Relaxed structures: P-6m2 TaN(10-10) on F-43m InP(110)

6 cells of TaN(10-10) on 2 of InP(110), with [1-210] along [001]; the film is strained by +0.4% and −3.7% in the plane and +0.7% along its normal. The learned potential PET-MAD placed the film on the substrate, for up to three pairs of terminations. DFT then relaxed up to 6 Å on each side of the interface, with the rest of the substrate held and the rest of the film rigid, and the same atoms of each slab alone.

The interface (22 In, 30 N, 22 P and 30 Ta atoms), relaxed in r2SCAN+rVV10:
104
Lattice="0 5.886 0 -8.3241 0 0 0 0 48" pbc="T T F"
P -6.245 4.235 6.914
P -2.083 4.235 6.914
In -4.165 5.468 7.575
In -0.003 5.468 7.575
In -6.24 2.93 9.134
In -2.079 2.93 9.134
P -8.322 1.466 9.234
P -4.16 1.466 9.234
P -6.242 4.383 11.268
P -2.08 4.383 11.268
In -8.322 5.865 11.328
In -4.16 5.865 11.328
P -4.162 1.472 13.374
P 0 1.472 13.374
In -6.243 2.943 13.374
In -2.081 2.943 13.374
In -4.162 0 15.455
In 0 0 15.455
P -6.243 4.415 15.455
P -2.081 4.415 15.455
P -4.162 1.472 17.536
P 0 1.472 17.536
In -6.243 2.943 17.536
In -2.081 2.943 17.536
In -4.162 0 19.617
In 0 0 19.617
P -6.243 4.415 19.617
P -2.081 4.415 19.617
P -4.162 1.472 21.698
P 0 1.472 21.698
In -6.243 2.943 21.698
In -2.081 2.943 21.698
P -6.244 4.42 23.771
P -2.08 4.392 23.784
In -4.147 5.871 23.774
In -0.015 5.874 23.776
P -4.144 1.485 25.845
In -6.243 2.885 25.807
P -0.018 1.484 25.85
In -2.081 2.96 25.913
In -8.216 5.726 27.765
In -4.266 5.732 27.763
P -6.239 4.249 27.896
P -2.082 4.453 27.95
N -7.671 5.843 30.095
N -4.793 5.844 30.093
N -7.645 2.82 30.212
N -4.819 2.82 30.21
N -2.069 2.811 30.317
N -2.069 5.838 30.311
Ta -6.232 4.302 30.68
Ta -6.231 1.403 30.837
Ta -3.449 4.317 30.834
Ta -0.689 4.317 30.838
Ta -3.446 1.39 30.897
Ta -0.692 1.39 30.898
N -7.622 4.331 32.542
N -4.841 4.331 32.54
N -7.608 1.377 32.585
N -4.854 1.377 32.584
N -2.07 1.381 32.636
N -2.069 4.324 32.599
Ta -6.231 2.86 33.416
Ta -3.462 2.86 33.445
Ta -0.677 2.86 33.445
Ta -6.231 5.785 33.409
Ta -3.459 5.789 33.445
Ta -0.679 5.789 33.445
N -7.619 2.852 35.148
N -4.844 2.852 35.148
N -2.069 2.852 35.148
N -7.619 5.795 35.148
N -4.844 5.795 35.148
N -2.069 5.795 35.148
Ta -6.231 1.381 35.999
Ta -3.457 1.381 35.999
Ta -0.682 1.381 35.999
Ta -6.231 4.324 35.999
Ta -3.457 4.324 35.999
Ta -0.682 4.324 35.999
N -7.621 1.38 37.694
N -4.846 1.38 37.694
N -2.071 1.38 37.694
N -7.621 4.323 37.694
N -4.846 4.323 37.694
N -2.071 4.323 37.694
Ta -6.23 2.852 38.547
Ta -3.455 2.852 38.547
Ta -0.681 2.852 38.547
Ta -6.23 5.795 38.547
Ta -3.455 5.795 38.547
Ta -0.681 5.795 38.547
N -7.62 2.855 40.242
N -4.845 2.855 40.242
N -2.071 2.855 40.242
N -7.62 5.798 40.242
N -4.845 5.798 40.242
N -2.071 5.798 40.242
Ta -6.23 1.383 41.096
Ta -3.456 1.383 41.096
Ta -0.681 1.383 41.096
Ta -6.23 4.326 41.096
Ta -3.456 4.326 41.096
Ta -0.681 4.326 41.096

The strained slab of P-6m2 TaN(10-10) alone (30 N and 30 Ta atoms), relaxed in r2SCAN+rVV10:
60
Lattice="0 5.886 0 -8.3241 0 0 0 0 24" pbc="T T F"
N -7.619 2.83 6.557
N -4.844 2.83 6.557
N -2.069 2.83 6.557
N -7.619 5.773 6.557
N -4.844 5.773 6.557
N -2.069 5.773 6.557
Ta -6.231 1.359 7.172
Ta -3.456 1.358 7.171
Ta -0.682 1.359 7.171
Ta -6.231 4.301 7.172
Ta -3.456 4.301 7.171
Ta -0.681 4.301 7.171
N -7.618 1.358 8.927
N -4.844 1.358 8.927
N -2.069 1.358 8.927
N -7.619 4.301 8.927
N -4.844 4.301 8.927
N -2.069 4.301 8.927
Ta -6.231 2.83 9.778
Ta -3.456 2.83 9.778
Ta -0.682 2.83 9.778
Ta -6.231 5.773 9.778
Ta -3.457 5.773 9.778
Ta -0.682 5.773 9.778
N -7.619 2.831 11.493
N -4.844 2.831 11.493
N -2.069 2.831 11.493
N -7.619 5.774 11.493
N -4.844 5.774 11.493
N -2.069 5.774 11.493
Ta -6.231 1.359 12.344
Ta -3.457 1.359 12.344
Ta -0.682 1.359 12.344
Ta -6.231 4.302 12.344
Ta -3.457 4.302 12.344
Ta -0.682 4.302 12.344
N -7.621 1.358 14.039
N -4.846 1.358 14.039
N -2.071 1.358 14.039
N -7.621 4.301 14.039
N -4.846 4.301 14.039
N -2.071 4.301 14.039
Ta -6.23 2.831 14.892
Ta -3.455 2.831 14.892
Ta -0.681 2.831 14.892
Ta -6.23 5.774 14.892
Ta -3.455 5.774 14.892
Ta -0.681 5.774 14.892
N -7.62 2.833 16.587
N -4.845 2.833 16.587
N -2.071 2.833 16.587
N -7.62 5.776 16.587
N -4.845 5.776 16.587
N -2.071 5.776 16.587
Ta -6.23 1.361 17.441
Ta -3.456 1.361 17.441
Ta -0.681 1.361 17.441
Ta -6.23 4.304 17.441
Ta -3.456 4.304 17.441
Ta -0.681 4.304 17.441
